Relaxed structures: amorphous SiO2/HfO2 with an oxide layer of 50% B and 50% Pb

Each slab has the added oxide between SiO2 below and HfO2 above. Learned potentials melted, quenched and relaxed it. DFT then relaxed only its middle, for up to 12 steps.

A slab (B4Hf24O106Pb4Si24), relaxed in r2SCAN:
162
Lattice="10.5 0 0 0 10.5 0 0 0 29" pbc="T T F"
O 7.487 4.775 5.126
O 4.785 4.361 5.235
O 6.222 2.207 5.398
O 2.153 3.563 5.595
O 9.976 4.324 5.559
O 9.567 6.902 5.591
Si 6.265 3.812 5.684
O 1.538 8.068 5.811
O 0.274 1.742 5.885
Si 8.825 5.439 5.889
O 9.984 9.557 5.98
O 6.051 10.086 5.958
O 8.296 1.01 6.052
Si 0.625 3.317 6.129
Si 3.409 4.463 6.118
O 2.889 5.972 6.14
O 4.306 8.141 6.215
Si 10.488 8.053 6.329
Si 6.728 1.001 6.382
Si 9.77 0.587 6.473
Si 2.859 7.511 6.58
Si 5.507 8.925 6.961
O 6.395 3.799 7.305
O 8.242 5.737 7.375
O 6.797 7.999 7.399
O 0.604 3.731 7.684
O 3.838 4.085 7.652
O 6.477 1.127 8.01
O 0.049 7.833 7.981
O 9.853 0.628 8.08
Si 7.15 6.618 8.192
O 2.609 7.785 8.163
Si 5.287 4.387 8.314
O 4.895 9.647 8.28
O 5.663 5.964 8.38
Si 1.253 8.176 9.007
Si 5.755 0.192 9.173
Si 0.977 3.605 9.221
Si 0.227 0.675 9.437
O 1.182 2.013 9.5
O 1.065 9.74 9.534
O 5.544 3.752 9.724
O 10.307 4.63 9.828
O 7.591 6.748 9.767
O 2.151 4.554 9.924
O 4.911 1.26 10.052
O 1.147 7.123 10.255
O 6.579 9.884 10.33
O 9.695 0.972 10.638
Si 0.966 5.535 10.574
Si 5.748 2.494 10.682
O 7.333 2.159 10.91
Si 7.403 6.536 11.387
Si 8.806 1.944 11.608
O 6.421 5.313 11.909
Si 6.118 9.399 11.859
O 5.053 2.977 12.043
O 9.415 3.405 11.966
O 8.846 6.091 11.963
O 6.915 7.961 12.025
O 4.52 9.203 12.041
O 0.748 5.329 12.168
Si 9.711 4.874 12.63
Si 5.853 4.116 12.886
O 8.829 1.083 12.975
O 6.284 0.015 13.091
Pb 3.175 6.725 13.064
Pb 0.571 9.809 13.539
O 2.275 0.925 13.691
O 6.943 3.242 13.701
O 4.727 4.769 13.832
Hf 4.102 10.258 13.807
O 2.739 8.791 13.983
O 9.532 4.87 14.21
Hf 7.546 1.493 14.409
B 2.735 1.944 14.569
O 1.939 6.226 14.846
O 4.063 1.657 14.893
O 2.014 2.961 15.101
O 4.496 6.909 15.184
Si 5.073 5.415 15.321
O 10.145 0.238 15.486
O 6.644 5.219 15.524
O 4.628 9.445 15.572
O 6.772 0.394 15.824
O 8.652 2.526 15.791
O 0.944 8.807 15.782
Hf 8.502 4.658 15.929
Hf 2.832 7.926 16.094
Hf 1.779 4.751 16.169
O 6.917 8.265 16.345
B 0.534 9.989 16.262
O 4.185 4.588 16.388
Si 6.002 9.624 16.47
O 10.381 4.814 16.982
O 8.367 6.471 17.068
Hf 9.736 1.403 17.258
O 2.518 6.328 17.347
B 7.55 7.538 17.334
O 0.903 0.162 17.402
Pb 4.258 2.17 17.368
O 2.825 8.985 17.743
O 2.441 3.747 17.879
O 7.999 3.984 17.892
O 5.547 9.982 17.961
O 8.764 0.077 18.213
Hf 4.003 5.391 18.489
O 5.705 4.202 18.572
O 7.395 7.951 18.638
B 7.011 4.41 18.793
Hf 9.49 5.497 18.833
O 10.373 2.354 18.88
O 4.846 7.053 18.986
O 2.598 1.459 19.174
O 9.938 7.327 19.177
Hf 2.097 10.048 19.219
Hf 5.519 8.802 19.602
Hf 8.989 9.003 19.622
Hf 1.736 3.216 19.684
O 7.624 4.972 19.904
Pb 8.253 2.028 20.005
O 3.331 4.567 20.126
O 0.279 4.66 20.09
O 0.24 9.942 20.122
O 3.831 9.755 20.181
O 7.222 9.865 20.259
O 1.979 3.348 21.805
O 5.481 3.344 21.803
O 8.976 3.346 21.802
O 1.983 8.597 21.809
O 5.477 8.596 21.803
O 8.978 8.595 21.805
O 1.979 0.625 22.001
O 5.477 0.624 22.002
O 8.978 0.622 21.999
O 1.98 5.875 21.999
O 5.479 5.873 21.997
O 8.979 5.874 22
Hf 0.228 4.763 22.287
Hf 3.729 4.761 22.286
Hf 7.228 4.761 22.286
Hf 0.228 10.012 22.29
Hf 3.728 10.01 22.291
Hf 7.227 10.011 22.287
Hf 1.979 2.098 23.39
Hf 5.478 2.098 23.39
Hf 8.977 2.099 23.387
Hf 1.981 7.346 23.392
Hf 5.479 7.347 23.387
Hf 8.979 7.347 23.39
O 0.228 0.953 23.814
O 3.727 0.951 23.816
O 7.229 0.952 23.812
O 0.226 3.394 23.761
O 3.73 3.393 23.761
O 7.229 3.395 23.764
O 0.23 6.202 23.814
O 3.73 6.2 23.812
O 7.229 6.202 23.811
O 0.228 8.643 23.765
O 3.732 8.643 23.767
O 7.226 8.644 23.762

A slab (B4Hf24O106Pb4Si24), relaxed in r2SCAN:
162
Lattice="10.5 0 0 0 10.5 0 0 0 29" pbc="T T F"
O 8.751 1.072 5.092
O 0.899 1.515 5.208
O 9.747 3.645 5.299
O 7.981 8.925 5.369
O 6.188 0.344 5.569
O 3.649 1.097 5.623
O 9.071 6.394 5.576
Si 9.928 2.061 5.679
Si 7.746 10.481 5.809
O 7.373 4.471 5.948
Si 8.949 4.845 6.081
Si 2.13 1.106 6.207
Si 8.864 7.868 6.251
O 10.311 8.581 6.33
Si 5.07 1.144 6.422
O 5.533 2.681 6.588
O 1.906 10.106 6.784
Si 6.373 3.944 7.099
O 9.815 1.931 7.308
O 2.064 2.247 7.34
O 8.029 0.079 7.415
O 5.334 5.141 7.439
Si 0.784 9.171 7.467
O 9.45 4.824 7.638
O 8.181 7.773 7.736
O 4.922 0.519 7.922
Si 9.256 0.728 8.247
O 1.421 7.861 8.152
O 7.304 3.575 8.392
O 10.433 10.126 8.479
O 3.167 4.187 8.589
Si 4.35 5.271 8.708
Si 2.384 2.801 8.804
O 3.718 6.763 8.787
Si 8.518 4.485 8.922
Si 7.979 7.436 9.269
Si 2.327 7.351 9.415
Si 4.697 0.915 9.467
O 7.976 5.858 9.527
O 3.325 1.759 9.603
O 1.122 3.085 9.736
O 8.829 1.043 9.753
O 6.593 7.906 9.97
O 9.215 8.122 10.044
O 9.184 3.715 10.128
O 5.074 4.938 10.117
O 5.901 1.709 10.187
O 1.437 6.264 10.241
O 4.573 10.015 10.199
O 2.653 8.428 10.59
Si 0.049 3.38 10.882
Si 9.146 0.926 11.343
Si 3.815 9.25 11.373
Si 6.407 7.653 11.575
Si 9.307 8.404 11.632
O 10.29 2.021 11.728
Si 5.402 4.835 11.701
Si 6.299 1.937 11.755
Si 0.969 6.148 11.801
O 9.688 9.97 11.836
O 0.37 4.621 11.868
O 6.308 3.533 11.992
O 5.009 8.334 12.036
O 7.764 1.311 12.071
O 6.318 6.122 12.054
O 10.396 7.33 12.203
O 7.8 8.211 12.252
O 3.2 10.213 12.501
O 4.088 4.797 12.625
O 5.283 1.201 12.739
O 2.162 6.146 12.875
B 2.968 5.108 13.375
Si 4.062 0.587 13.63
O 3.253 1.685 14.434
O 2.622 4.443 14.493
Pb 0.338 3.322 14.63
O 4.597 10.013 14.719
Pb 6.052 8.223 14.893
Pb 10.05 9.019 15.727
O 1.696 9.393 15.844
O 9.956 4.952 15.852
O 7.468 9.713 15.936
Hf 3.433 3.099 16.009
O 1.394 2.389 16.251
O 5.112 4.254 16.294
O 4.631 8.126 16.475
Hf 3.4 9.856 16.499
O 5.028 1.977 16.637
B 5.697 3.169 16.907
B 9.776 4.792 17.149
B 7.133 9.889 17.216
O 6.787 3.3 17.777
O 2.853 3.514 17.939
O 9.894 3.573 17.863
O 9.613 8.752 17.901
O 7.135 0.546 17.956
O 2.802 0.717 17.969
O 9.55 5.855 18.037
O 6.698 8.806 18.022
Pb 1.381 7.332 18.125
O 3.203 8.792 18.232
O 10.023 1.02 18.261
Hf 1.338 2.164 18.317
O 3.319 6.093 18.277
O 6.585 6.255 18.326
Hf 4.815 7.397 18.479
Hf 8.329 2.187 18.57
Hf 8.226 7.44 18.721
Hf 3.132 4.672 19.681
Hf 10.055 10.031 19.726
O 1.208 3.572 19.826
O 4.834 3.656 19.805
Hf 6.431 4.731 19.762
O 1.207 8.962 19.784
Hf 3.047 10.145 19.77
Hf 6.448 10.133 19.848
O 8.266 3.663 19.934
Hf 10.087 4.789 19.863
O 4.925 8.809 19.947
O 1.172 6.106 20.146
O 8.282 8.923 20.083
O 4.813 0.809 20.206
O 1.363 0.944 20.168
O 8.221 1.005 20.225
O 4.856 6.147 20.256
O 8.405 6.211 20.284
O 3.045 5.013 21.883
O 6.546 5.014 21.881
O 10.053 5.02 21.886
O 3.047 10.265 21.879
O 6.551 10.263 21.879
O 10.046 10.27 21.881
O 3.048 2.291 22.076
O 6.55 2.29 22.075
O 10.048 2.298 22.072
O 3.048 7.54 22.077
O 6.55 7.54 22.076
O 10.05 7.546 22.075
Hf 1.296 1.179 22.361
Hf 4.798 1.177 22.363
Hf 8.3 1.178 22.364
Hf 1.298 6.427 22.37
Hf 4.798 6.427 22.366
Hf 8.3 6.429 22.365
Hf 3.048 3.762 23.466
Hf 6.549 3.762 23.464
Hf 10.049 3.764 23.467
Hf 3.049 9.013 23.463
Hf 6.55 9.013 23.464
Hf 10.049 9.016 23.465
O 1.299 5.057 23.846
O 4.797 5.055 23.839
O 8.296 5.056 23.836
O 1.297 10.308 23.834
O 4.798 10.306 23.835
O 8.297 10.306 23.839
O 1.297 2.614 23.89
O 4.799 2.614 23.889
O 8.3 2.615 23.892
O 1.299 7.867 23.893
O 4.799 7.865 23.89
O 8.3 7.865 23.892

A slab (B4Hf24O106Pb4Si24), relaxed in r2SCAN:
162
Lattice="10.5 0 0 0 10.5 0 0 0 30" pbc="T T F"
O 8.5 3.417 5.252
O 6.526 1.433 5.771
Si 7.221 2.867 6.172
O 3.839 0.305 6.34
O 5.876 3.805 6.385
Si 9.366 3.855 6.642
Si 5.399 0.698 6.737
O 9.153 5.465 6.794
O 0.466 3.497 6.862
O 6.089 9.77 7.005
O 1.533 9.385 7.191
Si 2.679 0.043 7.488
O 8.234 2.994 7.524
O 3.312 3.668 7.485
O 7.688 7.738 7.582
O 1.906 1.447 7.72
Si 4.943 3.433 7.695
Si 1.785 3.06 7.787
O 5.182 1.82 7.927
Si 8.811 6.591 7.915
O 10.291 7.312 8.107
Si 6.584 8.789 8.172
Si 1.046 8.331 8.37
O 2.461 7.602 8.814
O 5.242 8.067 8.795
O 3.459 9.999 8.834
O 5.672 4.279 8.875
O 8.081 5.749 9.112
O 7.314 9.8 9.221
O 1.367 3.552 9.283
Si 3.756 8.474 9.366
O 0.505 9.265 9.584
Si 6.848 4.922 9.834
Si 7.384 9.26 10.742
Si 1.861 3.531 10.812
O 7.532 3.834 10.849
O 6.09 5.98 10.811
O 3.456 3.229 10.888
O 3.773 8.395 10.951
O 8.835 8.753 11.068
Si 10.445 9.084 11.068
O 1.51 4.904 11.628
O 6.136 9.069 11.566
O 1.153 2.373 11.72
O 0.721 7.844 11.714
O 0.082 10.381 12
O 9.502 4.91 12.269
Si 4.143 3.173 12.378
Si 8.109 4.084 12.377
Si 5.805 5.791 12.416
O 5.133 1.919 12.505
Si 4.353 8.43 12.485
O 4.699 4.642 12.652
Si 0.473 5 12.897
O 5.303 7.189 12.996
O 7.131 5.162 13.105
O 8.287 2.683 13.152
Si 1.371 7.776 13.207
O 2.941 7.886 13.22
O 4.442 9.893 13.184
Si 1.491 2.473 13.327
O 3.016 2.926 13.511
O 6.895 0.452 13.567
Si 5.297 0.695 13.593
Si 0.174 10.444 13.634
O 0.827 6.335 13.759
O 0.615 3.716 13.904
O 1.275 1.06 14.037
O 0.649 8.959 14.093
Si 8.014 1.442 14.217
O 9.308 0.45 14.263
O 4.855 1.181 15.064
O 7.627 1.969 15.647
Pb 3.741 5.607 16.149
O 2.915 7.894 16.227
O 5.206 8.607 16.208
B 4.597 0.644 16.308
O 7.147 6.236 16.347
B 3.86 8.864 16.279
O 3.539 10.229 16.409
Pb 0.71 7.232 16.579
O 6.19 4.069 16.734
B 7.24 4.946 16.743
O 1.51 5.299 16.764
Pb 0.099 3.494 17.19
O 5.284 1.047 17.408
O 8.411 4.45 17.373
Hf 7.039 2.346 17.549
Hf 6.405 7.697 17.507
O 8.344 8.528 17.593
O 4.753 6.458 17.938
O 8.819 1.587 18.041
B 9.305 8.165 18.433
Pb 1.722 0.102 18.473
O 9.757 6.887 18.725
O 3.664 4.087 19.215
O 6.259 9.031 19.168
O 10.008 9.135 19.188
O 6.821 3.872 19.346
O 10.186 4.08 19.308
O 6.947 6.53 19.258
O 3.396 9.213 19.297
O 6.786 1.173 19.43
Hf 5.168 5.295 19.543
O 3.176 1.33 19.567
Hf 8.578 5.295 19.589
Hf 4.931 0.13 19.716
Hf 8.802 0.396 19.677
O 0.19 1.199 19.954
O 1.568 6.882 20.589
Hf 3.413 2.923 20.794
O 4.866 6.854 20.814
Hf 10.28 2.884 20.925
Hf 10.436 7.921 20.917
Hf 6.78 7.999 20.865
Hf 3.147 8.06 20.905
Hf 6.769 2.638 20.991
O 8.662 6.824 21.048
O 5.04 1.597 21.166
O 8.555 1.664 21.199
O 8.355 9.411 21.229
O 8.532 4.166 21.34
O 1.593 3.664 21.367
O 5.125 4.133 21.375
O 1.472 9.299 21.403
O 5.07 9.395 21.383
O 3.285 2.932 23.026
O 6.781 2.936 23.029
O 10.287 2.94 23.024
O 3.286 8.184 23.017
O 6.786 8.188 23.021
O 10.286 8.19 23.025
O 3.287 0.211 23.22
O 6.788 0.215 23.214
O 10.287 0.216 23.212
O 3.285 5.458 23.213
O 6.787 5.463 23.216
O 10.285 5.467 23.223
Hf 1.533 4.348 23.508
Hf 5.036 4.343 23.507
Hf 8.537 4.35 23.51
Hf 1.536 9.598 23.503
Hf 5.038 9.597 23.504
Hf 8.537 9.599 23.504
Hf 3.287 1.681 24.61
Hf 6.787 1.681 24.61
Hf 10.288 1.683 24.606
Hf 3.287 6.931 24.601
Hf 6.787 6.934 24.605
Hf 10.287 6.937 24.61
O 1.535 0.533 25.032
O 5.039 0.534 25.031
O 8.537 0.533 25.032
O 1.532 2.975 24.982
O 5.032 2.976 24.986
O 8.538 2.975 24.98
O 1.538 5.786 25.034
O 5.036 5.785 25.027
O 8.534 5.787 25.038
O 1.538 8.227 24.976
O 5.035 8.226 24.975
O 8.536 8.228 24.978

A slab (B4Hf24O106Pb4Si24), relaxed in r2SCAN:
162
Lattice="10.5 0 0 0 10.5 0 0 0 29" pbc="T T F"
O 1.021 2.878 5.278
O 8.848 3.365 5.258
O 9.662 0.844 5.409
O 3.728 3.622 5.444
O 8.934 8.699 5.406
O 1.872 5.429 5.465
O 8.555 5.945 5.488
O 5.6 1.878 5.746
O 6.349 4.383 5.74
Si 10.038 2.383 5.798
Si 2.183 3.877 5.874
Si 7.954 4.515 6.004
O 3.03 7.819 6.092
Si 8.817 10.15 6.14
Si 5.149 3.364 6.192
Si 9.135 7.288 6.207
O 4.617 9.996 6.261
O 7.244 10.468 6.257
Si 1.817 6.752 6.42
O 0.26 7.228 6.385
Si 5.798 0.552 6.637
Si 4.233 8.568 6.927
O 5.679 7.827 7.122
O 10.024 2.492 7.426
O 2.139 3.711 7.495
O 8.171 4.303 7.62
O 8.223 7.359 7.566
O 9.385 9.998 7.642
O 4.959 3.397 7.82
O 2.187 6.271 7.932
O 5.723 0.973 8.219
Si 6.803 7.678 8.291
Si 9.48 3.697 8.368
O 3.749 8.803 8.441
O 1.15 9.013 8.439
O 0.044 4.913 8.471
Si 1.66 4.864 8.527
Si 10.202 9.527 8.923
Si 5.418 2.386 8.989
O 6.881 9.021 9.185
O 6.394 6.487 9.316
Si 2.509 9.288 9.325
O 2.64 0.37 9.572
O 6.631 2.992 9.845
O 9.139 3.153 9.843
O 9.344 8.449 9.817
O 2.174 4.72 10.034
O 10.469 0.174 10.059
O 4.258 2.29 10.074
Si 7.885 8.883 10.44
Si 3.072 1.435 10.701
O 2.454 8.526 10.747
Si 7.843 3.509 10.756
Si 6.72 6.26 10.893
O 7.877 5.12 10.982
O 1.852 2.391 11.13
O 8.069 10.342 11.102
Si 9.647 0.234 11.435
O 7.384 7.689 11.423
Si 1.841 3.994 11.477
O 5.505 5.781 11.785
O 3.591 0.67 12.036
O 9.726 1.725 12.032
O 0.443 4.424 12.108
O 7.712 2.85 12.258
Pb 10.262 6.507 12.258
Si 2.776 8.374 12.339
O 3.058 4.333 12.501
O 4.332 8.078 12.707
O 9.962 9.762 12.693
B 8.575 1.942 12.775
O 2.145 6.945 12.81
Hf 4.007 5.965 13.05
B 2.739 0.424 13.114
O 2.219 9.64 13.173
O 8.396 1.136 13.871
Pb 5.787 9.625 13.953
O 2.471 1.276 14.088
Si 9.405 10.296 14.181
O 9.43 6.397 14.321
Pb 0.773 2.592 14.605
O 8.495 9.164 14.817
O 4.534 5.864 14.935
O 0.152 0.283 15.028
O 6.289 7.849 15.213
O 4.172 10.181 15.463
Hf 8.398 7.32 15.608
O 1.87 8.335 15.73
Si 5.557 6.59 15.964
Hf 1.906 10.221 16.075
O 6.999 5.742 16.155
Pb 1.351 6.383 16.241
O 1.578 1.889 16.46
B 4.651 0.289 16.584
O 5.917 0.61 16.916
O 9.809 7.087 17.019
O 4.91 6.952 17.388
O 8.813 0.415 17.537
O 3.62 0.433 17.558
O 3.724 3.539 17.741
O 6.308 3.455 17.68
O 8.829 3.462 17.696
O 1.011 9.993 17.838
Hf 7.404 1.726 17.973
Hf 7.472 5.041 18.061
Hf 2.359 2.255 18.191
O 7.644 7.041 18.431
O 1.353 4.131 18.727
O 1.188 6.456 18.859
Hf 10.048 0.097 19.008
B 1.963 5.349 19.125
Hf 9.656 7.106 19.073
Hf 4.955 3.513 19.24
O 6.269 9.182 19.198
O 0.722 1.77 19.335
Hf 10.019 3.376 19.318
Hf 5.449 7.397 19.301
Hf 4.814 10.482 19.34
O 6.054 1.679 19.456
O 6.008 5.293 19.454
O 8.7 1.815 19.722
O 8.992 5.218 19.654
O 3.196 5.305 19.721
O 3.817 8.739 19.729
O 9.222 8.881 19.723
O 3.56 1.819 19.802
O 4.764 0.067 21.401
O 10.011 0.064 21.381
O 4.762 3.565 21.4
O 10.012 3.559 21.385
O 4.765 7.061 21.399
O 10.012 7.065 21.383
O 2.236 0.063 21.588
O 7.483 0.06 21.585
O 2.238 3.559 21.591
O 7.483 3.562 21.578
O 2.239 7.064 21.59
O 7.484 7.06 21.575
Hf 3.354 1.811 21.886
Hf 8.601 1.812 21.863
Hf 3.355 5.312 21.884
Hf 8.602 5.311 21.863
Hf 3.353 8.814 21.883
Hf 8.6 8.81 21.862
Hf 0.759 0.061 22.971
Hf 6.019 0.059 22.982
Hf 0.764 3.558 22.973
Hf 6.019 3.561 22.98
Hf 0.763 7.062 22.971
Hf 6.021 7.058 22.978
O 9.969 1.81 23.338
O 9.97 5.312 23.337
O 9.967 8.816 23.337
O 1.911 1.808 23.407
O 4.725 1.815 23.36
O 7.167 1.812 23.396
O 1.91 5.311 23.4
O 4.723 5.312 23.359
O 7.168 5.311 23.394
O 1.909 8.811 23.404
O 4.723 8.814 23.355
O 7.167 8.805 23.396

A slab (B4Hf24O106Pb4Si24), relaxed in r2SCAN:
162
Lattice="10.5 0 0 0 10.5 0 0 0 29" pbc="T T F"
O 0.013 8.662 5.045
O 0.058 4.29 5.053
O 8.322 10.027 5.123
O 9.067 2.102 5.161
O 1.52 6.485 5.295
O 8.272 7.332 5.318
O 6.614 1.457 5.442
O 2.605 4.09 5.418
O 2.578 8.879 5.384
O 8.034 4.657 5.515
Si 9.26 3.594 5.722
Si 9.034 8.709 5.694
Si 8.101 0.973 5.797
Si 1.323 4.971 5.792
Si 1.286 8.006 5.773
O 4.821 10.1 5.808
O 4.25 2.17 5.902
O 4.728 7.453 5.939
O 4.949 4.838 6.24
Si 3.943 8.838 6.235
Si 5.319 1.043 6.298
Si 3.852 3.66 6.33
Si 8.076 6.075 6.322
Si 5.199 6.271 6.945
O 6.773 6.34 7.206
O 9.481 3.463 7.339
O 9.126 8.83 7.319
O 8.233 0.871 7.42
O 1.112 4.947 7.42
O 9.29 6.03 7.403
O 1.049 8.034 7.385
O 3.565 8.89 7.814
O 5.707 0.946 7.888
O 3.523 3.583 7.89
Si 10.117 4.784 8.043
Si 10.39 8.672 8.321
O 4.507 6.543 8.392
Si 7.152 0.854 8.639
O 1.491 1.993 8.667
O 0.452 10.08 8.913
Si 3.855 7.869 9.018
Si 2.741 3 9.162
O 7.362 2.196 9.594
O 9.995 4.652 9.624
O 9.852 7.797 9.567
Si 0.783 0.923 9.758
O 2.447 7.725 9.788
O 7.761 10.374 9.792
O 2.312 4.293 10.042
O 3.846 2.244 10.101
O 4.97 8.298 10.104
O 9.863 1.55 10.29
Si 8.328 1.274 10.546
O 4.889 0.111 11.128
O 1.589 0.711 11.14
Si 9.744 4.652 11.243
Si 9.761 7.737 11.178
Si 2.146 7.78 11.376
Si 4.4 1.601 11.46
Si 4.787 9.064 11.515
Si 2.118 4.682 11.607
O 9.614 6.218 11.645
O 8.411 3.914 11.727
O 0.678 8.371 11.7
Pb 6.386 4.86 11.756
O 8.498 8.488 11.84
O 5.836 2.341 11.922
O 2.159 6.273 11.885
O 0.621 4.139 11.967
O 7.918 1.138 12.122
O 3.306 8.663 12.1
O 3.304 4.148 12.519
O 5.935 8.661 12.535
B 6.763 1.703 12.723
O 3.549 1.627 12.807
Si 7.426 8.257 13.067
Hf 1.536 0.936 13.23
O 10.295 1.948 13.523
O 7.254 6.687 13.484
O 5.826 4.259 13.923
O 0.113 10.012 13.902
O 6.762 1.52 14.034
Hf 8.92 0.572 14.088
O 7.851 9.276 14.231
Hf 3.879 3.347 14.286
O 2.619 10.307 14.598
O 2.091 2.387 14.72
Pb 1.284 8.462 15.008
Hf 6.837 5.502 15.139
O 3.354 4.87 15.486
Pb 0.005 3.214 15.582
O 4.575 2.031 15.737
O 8.695 1.541 15.763
O 5.24 6.207 16.018
O 8.6 6.224 15.966
Hf 6.601 1.86 16.174
B 3.901 5.896 16.167
Hf 2.693 0.924 16.315
O 7.093 3.935 16.403
Pb 6.606 8.438 16.822
O 1.328 9.806 16.785
O 6.648 0.074 17.016
O 3.119 6.692 16.995
O 1.231 2.029 17.166
B 9.043 6.703 17.16
O 9.882 7.762 17.32
O 3.648 0.398 17.943
B 3.42 7.622 17.967
O 6.94 2.182 18.176
O 8.433 6.112 18.326
O 4.676 8.128 18.255
Hf 7.741 4.029 18.406
O 9.457 3.229 18.534
Hf 0.495 9.176 18.471
O 9.568 0.19 18.617
O 2.436 8.206 18.723
O 7.581 8.771 18.839
Hf 7.569 0.419 18.972
Hf 0.447 2.002 19.024
Hf 3.957 9.723 19.435
O 1.363 0.166 19.684
O 5.726 0.078 19.851
O 1.491 3.402 19.878
O 6.722 4.182 20.041
Hf 8.56 7.465 19.956
O 10.479 7.696 19.998
O 7.846 1.246 20.901
O 10.373 1.825 21.193
O 2.965 9.617 21.226
O 10.165 5.227 21.388
O 7.86 6.215 21.41
O 4.443 5.429 21.526
O 8.032 9.046 21.465
O 5.348 8.804 21.607
Hf 1.237 0.253 21.807
Hf 0.951 3.598 21.771
Hf 5.935 3.911 21.792
Hf 6.377 0.149 21.875
O 5.24 1.989 21.947
Hf 0.843 6.86 22.029
O 0.385 8.829 22.143
O 2.264 2.149 22.299
Hf 6.515 7.333 22.554
Hf 8.934 1.834 22.717
O 7.568 3.329 22.839
O 1.879 5.055 22.778
Hf 8.723 5.142 22.934
Hf 3.723 8.969 23.01
O 6.445 5.405 23.241
O 2.426 7.383 23.236
Hf 9.107 9.113 23.176
O 10.255 0.385 23.328
Hf 3.733 5.642 23.341
O 7.757 0.291 23.383
Hf 3.85 1.74 23.38
O 10.031 3.523 23.36
O 9.806 6.802 23.42
O 2.528 0.032 23.54
O 5.041 0.05 23.5
O 4.811 7.355 23.774
O 4.18 3.69 23.855
O 7.574 8.091 23.947

A slab (B4Hf24O106Pb4Si24), relaxed in r2SCAN:
162
Lattice="10.5 0 0 0 10.5 0 0 0 29" pbc="T T F"
O 4.976 3.59 5.178
O 7.311 4.863 5.23
O 5.118 6.359 5.239
O 6.064 8.851 5.291
O 5.819 0.955 5.38
O 8.28 0.032 5.511
O 8.697 2.614 5.484
O 0.345 1.408 5.557
O 3.318 1.573 5.657
Si 5.746 4.946 5.695
Si 4.845 2.131 5.93
O 3.46 8.271 5.894
Si 6.719 10.214 5.915
Si 8.514 4.124 6.042
O 9.864 5.05 5.988
Si 5.002 7.804 5.968
Si 9.296 1.217 6.061
Si 1.825 1.175 6.235
O 1.703 10.051 6.24
O 1.164 7.209 6.445
Si 2.095 8.552 6.72
Si 0.31 5.913 7.019
O 5.679 4.941 7.327
O 5.481 2.404 7.44
O 1.847 2.175 7.523
O 7.958 3.794 7.539
O 5.318 7.782 7.568
O 6.62 9.999 7.553
O 9.252 0.925 7.69
O 1.253 4.799 7.752
Si 6.4 3.652 8.011
O 9.771 6.56 8.045
O 2.117 8.838 8.319
Si 1.799 3.466 8.501
Si 5.643 9.071 8.502
O 8.858 8.914 8.719
O 4.357 10.012 8.819
Si 8.903 0.016 8.989
O 3.252 3.83 9.199
Si 9.467 7.496 9.315
Si 2.832 9.844 9.412
O 6.546 3.525 9.575
O 0.85 2.987 9.74
O 7.596 0.514 9.851
O 2.378 0.857 9.851
O 6.133 8.444 9.899
O 10.126 0.178 10.052
O 8.383 6.671 10.167
O 0.297 7.681 10.236
Si 1.628 1.985 10.777
Si 3.515 4.114 10.798
O 2.497 9.047 10.768
O 3.136 5.655 11.085
Si 6.493 3.614 11.165
Si 7.273 0.635 11.449
Si 1.202 8.305 11.424
O 4.966 3.974 11.469
Si 5.956 8.406 11.516
O 2.663 2.96 11.566
Si 10.155 0.209 11.682
Si 8.118 6.282 11.73
O 6.782 2.14 11.797
O 7.453 4.761 11.754
O 6.214 9.986 11.934
O 0.67 1.437 11.961
O 4.518 7.826 11.979
O 7.027 7.416 12.196
O 8.668 0.42 12.259
Si 3.392 6.697 12.319
O 0.281 9.35 12.253
O 1.91 7.332 12.496
O 9.396 6.311 12.643
O 3.862 5.892 13.641
Pb 10.354 4.598 13.671
B 3.111 5.267 14.65
O 1.771 5.446 14.741
Pb 6.105 4.27 15.274
Pb 5.917 0.756 15.43
O 3.788 4.5 15.558
O 9.708 5.46 15.583
O 9.4 0.934 15.98
O 2.805 1.484 16.017
B 3.104 0.15 16.294
O 1.039 3.339 16.344
O 1.896 9.912 16.283
O 5.36 2.616 16.525
O 1.546 7.474 16.611
O 4.336 10.176 16.593
Hf 0.943 5.469 16.741
Hf 0.754 1.497 16.831
Pb 8.38 6.788 16.797
B 1.343 8.746 16.932
B 8.678 0.973 17.121
O 7.021 5.038 17.13
O 7.34 0.644 17.296
Hf 3.367 3.21 17.256
O 0.484 9.171 17.92
O 2.201 4.763 18.142
O 9.469 1.427 18.208
O 10.002 5.845 18.166
O 4.556 4.699 18.279
O 1.813 1.837 18.462
O 4.285 2.009 18.787
O 5.771 9.314 18.931
Hf 5.979 0.879 18.971
Hf 6.382 4.418 19.009
O 7.189 2.597 19.292
O 8.81 8.511 19.388
O 7.585 5.832 19.737
O 2.936 7.144 19.823
Hf 0.293 9.048 19.847
Hf 3.382 5.111 19.951
O 2.262 9.999 20.009
Hf 9.481 5.617 20.056
Hf 3.945 8.785 20.09
Hf 2.893 1.608 20.191
Hf 8.925 1.848 20.15
O 7.426 0.316 20.341
Hf 7.176 8.794 20.33
O 2.414 3.515 20.529
O 9.831 3.673 20.483
O 10.241 0.337 20.63
O 4.728 0.355 20.628
O 5.152 4.149 20.629
O 0.101 7.195 20.681
O 5.486 7.537 20.713
O 3.753 2.018 22.268
O 9.004 2.014 22.268
O 3.755 5.511 22.263
O 9.002 5.516 22.263
O 3.752 9.027 22.261
O 9.001 9.026 22.259
O 1.028 2.016 22.467
O 6.278 2.013 22.457
O 1.025 5.513 22.46
O 6.276 5.509 22.464
O 1.026 9.018 22.457
O 6.275 9.012 22.46
Hf 5.159 0.263 22.749
Hf 10.413 7.266 22.747
Hf 10.409 0.266 22.752
Hf 5.16 3.76 22.754
Hf 10.412 3.763 22.755
Hf 5.165 7.261 22.75
Hf 7.743 2.01 23.85
Hf 2.498 5.513 23.846
Hf 7.748 5.51 23.849
Hf 2.497 9.018 23.844
Hf 7.748 9.015 23.846
Hf 2.496 2.014 23.854
O 3.786 0.266 24.223
O 9.035 0.263 24.224
O 3.788 3.765 24.227
O 9.035 3.765 24.223
O 3.789 7.267 24.216
O 9.04 7.267 24.216
O 1.344 0.263 24.278
O 6.592 0.263 24.275
O 1.347 3.767 24.281
O 6.595 3.759 24.279
O 1.35 7.266 24.269
O 6.601 7.261 24.275
